Relaxed structures: Pnma Ni2Si(001) on P213 CoSi(110)

3 cells of Ni2Si(001) on 2 of CoSi(110), with [1-10] along [1-10]; the film is strained by +2.9% and −3.4% in the plane and +0.8% along its normal. The learned potential PET-MAD placed the film on the substrate, for up to three pairs of terminations. DFT then relaxed up to 6 Å on each side of the interface, with the rest of the substrate held and the rest of the film rigid, and the same atoms of each slab alone.

The interface (32 Co, 48 Ni and 56 Si atoms), relaxed in r2SCAN+rVV10:
136
Lattice="0 6.1884 0 -8.7518 0 0 0 0 40.32" pbc="T T F"
Si -6.101 6.063 7.264
Si -1.725 6.063 7.264
Si -7.012 3.649 7.822
Si -2.636 3.649 7.822
Co -8.267 5.526 7.838
Co -3.891 5.526 7.838
Co -4.862 3.165 8.481
Co -0.487 3.165 8.481
Co -7.006 1.526 8.652
Co -2.63 1.526 8.652
Si -4.778 1.011 9.157
Si -0.402 1.011 9.157
Co -6.1 5.308 9.399
Co -1.724 5.308 9.399
Si -8.342 4.651 9.91
Si -3.966 4.651 9.91
Si -6.157 3.07 10.274
Si -1.781 3.07 10.274
Si -6.975 0.593 10.846
Si -2.599 0.593 10.846
Co -8.286 2.43 10.87
Co -3.91 2.43 10.87
Co -4.842 0.003 11.519
Co -0.467 0.003 11.519
Co -7.025 4.641 11.766
Co -2.65 4.641 11.766
Co -6.1 2.203 12.405
Co -1.725 2.203 12.405
Si -4.786 4.063 12.393
Si -0.41 4.063 12.393
Si -8.342 1.547 12.969
Si -3.966 1.547 12.969
Si -6.154 0 13.357
Si -1.778 0 13.357
Si -6.987 3.67 13.945
Si -2.604 3.67 13.95
Co -8.3 5.546 13.946
Co -3.918 5.54 13.943
Co -4.832 3.087 14.566
Co -0.465 3.096 14.59
Co -7.042 1.539 14.835
Co -2.642 1.542 14.848
Si -4.791 0.956 15.476
Si -0.411 0.972 15.517
Co -6.127 5.288 15.483
Co -1.73 5.288 15.51
Si -3.983 4.632 16.063
Si -8.364 4.663 16.061
Si -6.165 3.1 16.396
Si -1.806 3.103 16.453
Co -3.92 2.413 16.994
Co -8.3 2.466 17.029
Si -6.978 0.553 17.092
Si -2.542 0.555 17.087
Co -4.831 6.149 17.627
Co -0.416 0.073 17.789
Co -7.107 4.622 17.888
Co -2.752 4.612 17.944
Co -6.024 2.132 18.43
Si -0.527 4.145 18.541
Co -1.765 2.316 18.597
Si -4.973 4.112 18.636
Si -3.83 1.397 19.01
Si -8.236 1.891 19.221
Si -8.107 5.486 20.114
Ni -3.974 5.505 20.069
Ni -1.101 0.651 20.204
Ni -6.804 3.544 20.152
Si -2.689 3.67 20.3
Si -5.649 1.524 20.544
Ni -0.493 3.435 20.878
Ni -3.341 1.5 21.16
Ni -6.228 5.635 21.284
Ni -7.753 1.439 21.588
Ni -4.724 3.565 21.71
Ni -2.054 5.421 21.856
Si -1.202 1.354 22.33
Si -6.995 3.514 22.378
Si -4.191 5.718 22.359
Ni -8.418 5.395 22.584
Ni -2.459 3.237 22.699
Ni -5.506 1.384 22.785
Ni -0.074 2.93 23.527
Ni -3.045 0.979 23.629
Ni -5.951 5.069 23.647
Si -7.311 0.714 23.929
Si -4.311 2.841 23.971
Si -1.355 4.766 23.981
Ni -0.734 0.732 24.59
Ni -6.557 2.812 24.619
Ni -3.584 4.904 24.55
Ni -8.014 4.884 25.226
Ni -5.093 0.757 25.261
Ni -2.159 2.819 25.264
Si -2.87 0.71 25.855
Si -8.704 2.773 25.855
Si -5.787 4.836 25.855
Ni -7.388 0.927 26.238
Ni -4.471 2.99 26.238
Ni -1.554 5.053 26.238
Ni -1.054 1.248 27.108
Ni -6.888 3.311 27.108
Ni -3.971 5.374 27.108
Si -5.571 1.465 27.492
Si -2.654 3.528 27.492
Si -8.489 5.591 27.492
Ni -3.356 1.42 28.104
Ni -0.439 3.483 28.104
Ni -6.273 5.546 28.104
Ni -7.739 1.431 28.718
Ni -4.822 3.494 28.718
Ni -1.905 5.557 28.718
Si -1.184 1.443 29.408
Si -7.018 3.506 29.408
Si -4.101 5.569 29.408
Ni -5.436 1.27 29.738
Ni -2.519 3.333 29.738
Ni -8.354 5.396 29.738
Ni -3.033 0.966 30.607
Ni -0.115 3.028 30.607
Ni -5.95 5.091 30.607
Si -7.313 0.831 30.952
Si -4.396 2.893 30.952
Si -1.479 4.956 30.952
Ni -0.769 0.86 31.781
Ni -6.604 2.923 31.781
Ni -3.687 4.986 31.781
Ni -5.12 0.827 32.176
Ni -2.203 2.889 32.176
Ni -8.038 4.952 32.176
Si -2.929 0.822 32.92
Si -0.012 2.884 32.92
Si -5.847 4.947 32.92
Ni -7.41 0.969 33.123
Ni -4.493 3.032 33.123
Ni -1.575 5.095 33.123

The strained slab of Pnma Ni2Si(001) alone (48 Ni and 24 Si atoms), relaxed in r2SCAN+rVV10:
72
Lattice="0 6.1884 0 -8.7518 0 0 0 0 25.92" pbc="T T F"
Ni -1.052 1.178 6.493
Ni -6.886 3.241 6.493
Ni -3.969 5.304 6.493
Si -5.545 1.348 6.727
Si -2.628 3.411 6.727
Si -8.463 5.473 6.727
Ni -3.345 1.33 7.413
Ni -0.428 3.392 7.413
Ni -6.263 5.455 7.413
Ni -7.694 1.293 7.842
Ni -4.777 3.356 7.842
Ni -1.859 5.418 7.842
Si -1.179 1.362 8.662
Si -7.014 3.425 8.662
Si -4.097 5.487 8.662
Ni -5.455 1.218 9.034
Ni -2.537 3.281 9.034
Ni -8.372 5.344 9.034
Ni -3.042 0.901 9.873
Ni -0.124 2.963 9.873
Ni -5.959 5.026 9.873
Si -7.278 0.705 10.249
Si -4.361 2.767 10.249
Si -1.444 4.83 10.249
Ni -0.734 0.733 10.882
Ni -6.568 2.796 10.882
Ni -3.651 4.858 10.882
Ni -5.114 0.738 11.55
Ni -2.197 2.8 11.55
Ni -8.032 4.863 11.55
Si -2.904 0.701 12.143
Si -8.738 2.763 12.143
Si -5.821 4.826 12.143
Ni -7.422 0.917 12.527
Ni -4.505 2.98 12.527
Ni -1.588 5.043 12.527
Ni -1.087 1.238 13.396
Ni -6.922 3.301 13.396
Ni -4.005 5.364 13.396
Si -5.605 1.455 13.78
Si -2.688 3.518 13.78
Si -8.523 5.581 13.78
Ni -3.39 1.411 14.393
Ni -0.473 3.473 14.393
Ni -6.307 5.536 14.393
Ni -7.773 1.421 15.006
Ni -4.856 3.484 15.006
Ni -1.939 5.547 15.006
Si -1.218 1.433 15.696
Si -7.052 3.496 15.696
Si -4.135 5.559 15.696
Ni -5.471 1.26 16.027
Ni -2.553 3.323 16.027
Ni -8.388 5.386 16.027
Ni -3.067 0.956 16.895
Ni -0.149 3.018 16.895
Ni -5.984 5.081 16.895
Si -7.347 0.821 17.241
Si -4.43 2.884 17.241
Si -1.513 4.946 17.241
Ni -0.803 0.851 18.069
Ni -6.638 2.913 18.069
Ni -3.721 4.976 18.069
Ni -5.154 0.817 18.464
Ni -2.237 2.88 18.464
Ni -8.072 4.942 18.464
Si -2.963 0.812 19.209
Si -0.046 2.875 19.209
Si -5.881 4.937 19.209
Ni -7.444 0.959 19.412
Ni -4.527 3.022 19.412
Ni -1.609 5.085 19.412

The interface (32 Co, 48 Ni and 56 Si atoms), relaxed in r2SCAN+rVV10:
136
Lattice="0 6.1884 0 -8.7518 0 0 0 0 40.32" pbc="T T F"
Si -6.101 6.063 7.265
Si -1.725 6.063 7.265
Si -7.012 3.649 7.824
Si -2.636 3.649 7.824
Co -8.267 5.526 7.839
Co -3.891 5.526 7.839
Co -4.862 3.165 8.482
Co -0.487 3.165 8.482
Co -7.006 1.526 8.653
Co -2.63 1.526 8.653
Si -4.778 1.011 9.158
Si -0.402 1.011 9.158
Co -6.1 5.308 9.4
Co -1.724 5.308 9.4
Si -8.342 4.651 9.911
Si -3.966 4.651 9.911
Si -6.157 3.07 10.275
Si -1.781 3.07 10.275
Si -6.975 0.593 10.847
Si -2.599 0.593 10.847
Co -8.286 2.43 10.871
Co -3.91 2.43 10.871
Co -4.842 0.003 11.52
Co -0.467 0.003 11.52
Co -7.025 4.641 11.767
Co -2.65 4.641 11.767
Co -6.1 2.203 12.406
Co -1.725 2.203 12.406
Si -4.786 4.063 12.393
Si -0.41 4.063 12.393
Si -8.342 1.547 12.97
Si -3.966 1.547 12.97
Si -6.154 0 13.358
Si -1.778 0 13.358
Si -6.992 3.675 13.943
Co -3.918 5.547 13.928
Si -2.591 3.674 13.956
Co -8.299 5.542 13.969
Co -4.841 3.096 14.579
Co -0.455 3.101 14.603
Co -7.04 1.545 14.834
Co -2.641 1.549 14.844
Si -4.791 0.96 15.458
Si -0.414 0.984 15.529
Co -6.149 5.278 15.49
Co -1.701 5.296 15.502
Si -3.95 4.667 16.018
Si -8.34 4.645 16.15
Si -6.212 3.116 16.416
Si -1.758 3.072 16.488
Si -7.008 0.581 16.989
Co -3.912 2.446 16.96
Si -2.553 0.571 17.074
Co -8.312 2.474 17.079
Co -4.862 6.176 17.587
Co -0.401 0.022 17.811
Co -2.643 4.645 17.894
Co -7.039 4.661 18.118
Si -4.761 4.06 18.35
Co -6.024 2.197 18.471
Co -1.785 2.099 18.614
Si -0.531 4.097 18.6
Si -3.996 1.475 19.013
Si -7.016 0.467 19.415
Ni -8.216 2.571 19.77
Ni -5.027 5.412 20.088
Si -0.667 0.662 20.195
Si -2.865 4.518 20.161
Si -6.196 3.427 20.375
Ni -2.834 0.532 20.545
Ni -7.842 4.968 20.677
Ni -5.274 1.438 20.954
Ni -1.83 2.764 20.968
Ni -7.598 1.124 21.676
Ni -4.34 3.615 21.692
Ni -1.326 5.179 21.749
Si -0.044 3.322 22.109
Si -6.032 5.634 22.156
Si -3.357 1.709 22.314
Ni -6.636 3.38 22.711
Ni -3.719 5.677 22.728
Ni -1.024 1.253 22.791
Ni -2.305 3.46 23.424
Ni -8.135 5.43 23.382
Ni -5.351 1.334 23.5
Si -7.559 1.409 23.968
Si -4.536 3.451 24.005
Si -1.642 5.549 24.015
Ni -0.043 3.255 24.405
Ni -5.851 5.265 24.403
Ni -2.977 1.218 24.457
Ni -0.537 0.864 25.285
Ni -6.386 2.916 25.269
Ni -3.452 4.984 25.255
Si -4.77 0.651 25.658
Si -1.853 2.714 25.658
Si -7.687 4.777 25.658
Ni -6.985 0.696 26.271
Ni -4.068 2.759 26.271
Ni -1.151 4.822 26.271
Ni -2.611 0.695 26.933
Ni -8.445 2.758 26.933
Ni -5.528 4.821 26.933
Si -0.395 0.651 27.546
Si -6.229 2.713 27.546
Si -3.312 4.776 27.546
Ni -4.912 0.868 27.929
Ni -1.995 2.93 27.929
Ni -7.83 4.993 27.929
Ni -7.32 1.167 28.792
Ni -4.402 3.23 28.792
Ni -1.485 5.292 28.792
Si -3.084 1.372 29.185
Si -0.167 3.434 29.185
Si -6.001 5.497 29.185
Ni -0.868 1.329 29.793
Ni -6.703 3.392 29.793
Ni -3.785 5.455 29.793
Ni -5.239 1.322 30.394
Ni -2.322 3.385 30.394
Ni -8.156 5.448 30.394
Si -7.475 1.391 31.051
Si -4.558 3.454 31.051
Si -1.641 5.516 31.051
Ni -2.924 1.144 31.469
Ni -0.007 3.207 31.469
Ni -5.841 5.27 31.469
Ni -0.544 0.871 32.309
Ni -6.379 2.934 32.309
Ni -3.462 4.997 32.309
Si -4.781 0.675 32.701
Si -1.863 2.737 32.701
Si -7.698 4.8 32.701
Ni -6.962 0.664 33.105
Ni -4.044 2.727 33.105
Ni -1.127 4.79 33.105

The strained slab of Pnma Ni2Si(001) alone (48 Ni and 24 Si atoms), relaxed in r2SCAN+rVV10:
72
Lattice="0 6.1884 0 -8.7518 0 0 0 0 26.88" pbc="T T F"
Ni -8.533 2.788 6.87
Ni -2.857 0.543 7.136
Ni -5.325 5.054 7.085
Si -3.176 4.571 7.259
Si -0.589 0.733 7.358
Si -6.395 3.072 7.396
Ni -5.149 1.151 7.82
Ni -2.01 2.795 7.818
Ni -7.843 5.076 7.779
Ni -7.46 1.3 8.584
Ni -4.448 3.306 8.643
Ni -1.457 5.213 8.621
Si -0.151 3.418 8.999
Si -3.264 1.469 9.104
Si -6.11 5.689 9.068
Ni -3.834 5.509 9.601
Ni -0.974 1.32 9.687
Ni -6.724 3.484 9.723
Ni -2.387 3.433 10.299
Ni -8.211 5.517 10.313
Ni -5.329 1.399 10.367
Si -7.566 1.466 10.88
Si -4.604 3.516 10.919
Si -1.694 5.547 10.894
Ni -3 1.211 11.321
Ni -0.104 3.306 11.297
Ni -5.915 5.354 11.308
Ni -0.584 0.898 12.174
Ni -6.428 2.964 12.184
Ni -3.497 5.029 12.162
Si -4.814 0.69 12.557
Si -1.897 2.752 12.557
Si -7.731 4.815 12.557
Ni -7.029 0.735 13.17
Ni -4.112 2.797 13.17
Ni -1.195 4.86 13.17
Ni -2.655 0.734 13.832
Ni -8.489 2.796 13.832
Ni -5.572 4.859 13.832
Si -0.439 0.689 14.445
Si -6.273 2.752 14.445
Si -3.356 4.815 14.445
Ni -4.956 0.906 14.828
Ni -2.039 2.969 14.828
Ni -7.874 5.032 14.828
Ni -7.364 1.205 15.691
Ni -4.447 3.268 15.691
Ni -1.529 5.331 15.691
Si -3.128 1.41 16.084
Si -0.211 3.473 16.084
Si -6.045 5.536 16.084
Ni -0.912 1.368 16.692
Ni -6.747 3.431 16.692
Ni -3.829 5.494 16.692
Ni -5.283 1.361 17.293
Ni -2.366 3.423 17.293
Ni -8.2 5.486 17.293
Si -7.519 1.429 17.95
Si -4.602 3.492 17.95
Si -1.685 5.555 17.95
Ni -2.968 1.183 18.368
Ni -0.051 3.245 18.368
Ni -5.885 5.308 18.368
Ni -0.588 0.91 19.208
Ni -6.423 2.973 19.208
Ni -3.506 5.035 19.208
Si -4.825 0.713 19.6
Si -1.907 2.776 19.6
Si -7.742 4.839 19.6
Ni -7.006 0.703 20.004
Ni -4.088 2.766 20.004
Ni -1.171 4.829 20.004

The interface (32 Co, 48 Ni and 56 Si atoms), relaxed in r2SCAN+rVV10:
136
Lattice="0 6.1884 0 -8.7518 0 0 0 0 40.32" pbc="T T F"
Si -6.101 6.063 7.247
Si -1.725 6.063 7.247
Si -7.012 3.649 7.805
Si -2.636 3.649 7.805
Co -8.267 5.526 7.821
Co -3.891 5.526 7.821
Co -4.862 3.165 8.463
Co -0.487 3.165 8.463
Co -7.006 1.526 8.635
Co -2.63 1.526 8.635
Si -4.778 1.011 9.14
Si -0.402 1.011 9.14
Co -6.1 5.308 9.382
Co -1.724 5.308 9.382
Si -8.342 4.651 9.893
Si -3.966 4.651 9.893
Si -6.157 3.07 10.257
Si -1.781 3.07 10.257
Si -6.975 0.593 10.829
Si -2.599 0.593 10.829
Co -8.286 2.43 10.853
Co -3.91 2.43 10.853
Co -4.842 0.003 11.501
Co -0.467 0.003 11.501
Co -7.025 4.641 11.749
Co -2.65 4.641 11.749
Co -6.1 2.203 12.387
Co -1.725 2.203 12.387
Si -4.786 4.063 12.375
Si -0.41 4.063 12.375
Si -8.342 1.547 12.952
Si -3.966 1.547 12.952
Si -6.154 0 13.34
Si -1.778 0 13.34
Si -6.985 3.671 13.921
Si -2.596 3.674 13.935
Co -8.293 5.538 13.939
Co -3.917 5.548 13.929
Co -4.83 3.099 14.548
Co -0.458 3.089 14.57
Co -7.033 1.532 14.82
Co -2.64 1.544 14.828
Si -4.793 0.971 15.456
Si -0.409 0.956 15.478
Co -6.102 5.293 15.495
Co -1.721 5.288 15.493
Si -3.95 4.664 16.036
Si -8.351 4.626 16.064
Si -6.206 3.097 16.356
Si -1.754 3.091 16.459
Co -3.903 2.465 16.934
Si -2.58 0.586 17.046
Co -8.315 2.407 17.006
Si -6.961 0.533 17.082
Co -4.803 0.032 17.726
Co -0.435 6.151 17.737
Co -7.076 4.585 17.912
Co -2.664 4.678 17.925
Co -6.116 2.228 18.408
Si -4.845 4.069 18.385
Co -1.681 2.125 18.595
Si -0.473 3.994 18.647
Si -3.934 1.817 19.055
Si -8.197 1.448 19.175
Si -1.711 6.185 19.614
Si -4.153 5.687 20.012
Si -6.949 3.466 20.069
Ni -2.851 3.736 20.219
Ni -8.336 5.431 20.232
Ni -5.5 1.329 20.612
Ni -0.304 2.857 20.873
Ni -2.969 1.241 21.025
Ni -5.998 5.154 21.259
Si -7.403 0.797 21.654
Si -4.465 3.009 21.679
Si -1.327 4.749 21.692
Ni -0.859 0.752 22.204
Ni -3.642 5.115 22.198
Ni -6.696 2.93 22.265
Ni -2.293 2.941 22.799
Ni -8.077 5.022 22.944
Ni -5.212 0.841 22.988
Si -0.086 2.887 23.346
Si -2.972 0.847 23.427
Si -5.852 4.906 23.512
Ni -7.551 1.081 23.898
Ni -4.559 3.074 23.922
Ni -1.663 5.155 23.893
Ni -1.192 1.403 24.711
Ni -7.053 3.442 24.739
Ni -4.062 5.484 24.741
Si -2.757 3.625 25.127
Si -8.631 5.726 25.141
Si -5.739 1.603 25.155
Ni -3.486 1.536 25.734
Ni -0.568 3.599 25.734
Ni -6.403 5.662 25.734
Ni -7.862 1.537 26.395
Ni -4.944 3.599 26.395
Ni -2.027 5.662 26.395
Si -1.327 1.582 27.009
Si -7.161 3.645 27.009
Si -4.244 5.708 27.009
Ni -5.56 1.366 27.392
Ni -2.642 3.428 27.392
Ni -8.477 5.491 27.392
Ni -3.158 1.073 28.248
Ni -0.241 3.136 28.248
Ni -6.076 5.199 28.248
Si -7.393 0.867 28.631
Si -4.476 2.929 28.631
Si -1.559 4.992 28.631
Ni -0.866 0.919 29.254
Ni -6.7 2.982 29.254
Ni -3.783 5.045 29.254
Ni -5.238 0.916 29.895
Ni -2.321 2.979 29.895
Ni -8.155 5.042 29.895
Si -3.013 0.863 30.512
Si -0.096 2.925 30.512
Si -5.931 4.988 30.512
Ni -7.543 1.082 30.857
Ni -4.626 3.145 30.857
Ni -1.709 5.207 30.857
Ni -1.22 1.419 31.775
Ni -7.054 3.482 31.775
Ni -4.137 5.545 31.775
Si -5.76 1.652 32.354
Si -2.843 3.715 32.354
Si -8.678 5.777 32.354
Ni -3.528 1.587 32.6
Ni -0.61 3.65 32.6
Ni -6.445 5.713 32.6
Ni -7.93 1.627 33.14
Ni -5.013 3.689 33.14
Ni -2.096 5.752 33.14

The strained slab of Pnma Ni2Si(001) alone (48 Ni and 24 Si atoms), relaxed in r2SCAN+rVV10:
72
Lattice="0 6.1884 0 -8.7518 0 0 0 0 26.88" pbc="T T F"
Si -1.154 1.326 6.883
Si -6.988 3.389 6.883
Si -4.071 5.452 6.883
Ni -5.536 1.328 7.213
Ni -2.618 3.391 7.213
Ni -8.453 5.454 7.213
Ni -3.119 1.008 8.003
Ni -0.202 3.07 8.002
Ni -6.036 5.133 8.003
Si -7.362 0.816 8.363
Si -4.445 2.88 8.363
Si -1.527 4.942 8.363
Ni -0.797 0.818 9.09
Ni -6.632 2.881 9.09
Ni -3.714 4.944 9.09
Ni -5.166 0.806 9.699
Ni -2.249 2.869 9.699
Ni -8.083 4.932 9.699
Si -2.949 0.765 10.292
Si -0.032 2.828 10.292
Si -5.866 4.89 10.292
Ni -7.467 0.966 10.669
Ni -4.549 3.029 10.669
Ni -1.632 5.092 10.669
Ni -1.143 1.302 11.562
Ni -6.977 3.365 11.562
Ni -4.06 5.428 11.562
Si -5.671 1.519 11.936
Si -2.753 3.582 11.936
Si -8.588 5.645 11.936
Ni -3.452 1.474 12.545
Ni -0.535 3.537 12.545
Ni -6.37 5.6 12.545
Ni -7.828 1.474 13.207
Ni -4.911 3.537 13.207
Ni -1.994 5.6 13.207
Si -1.293 1.52 13.82
Si -7.128 3.583 13.82
Si -4.21 5.645 13.82
Ni -5.526 1.303 14.204
Ni -2.609 3.366 14.204
Ni -8.444 5.429 14.204
Ni -3.125 1.01 15.059
Ni -0.208 3.073 15.059
Ni -6.042 5.136 15.059
Si -7.36 0.804 15.443
Si -4.443 2.867 15.443
Si -1.526 4.93 15.443
Ni -0.832 0.857 16.065
Ni -6.667 2.92 16.065
Ni -3.75 4.983 16.065
Ni -5.205 0.854 16.706
Ni -2.288 2.917 16.706
Ni -8.122 4.979 16.706
Si -2.98 0.8 17.323
Si -0.063 2.863 17.323
Si -5.897 4.926 17.323
Ni -7.51 1.02 17.669
Ni -4.593 3.082 17.669
Ni -1.676 5.145 17.669
Ni -1.187 1.357 18.587
Ni -7.021 3.42 18.587
Ni -4.104 5.482 18.587
Si -5.727 1.589 19.166
Si -2.81 3.652 19.166
Si -8.644 5.715 19.166
Ni -3.494 1.525 19.412
Ni -0.577 3.588 19.412
Ni -6.412 5.651 19.412
Ni -7.897 1.564 19.952
Ni -4.98 3.627 19.952
Ni -2.062 5.69 19.952
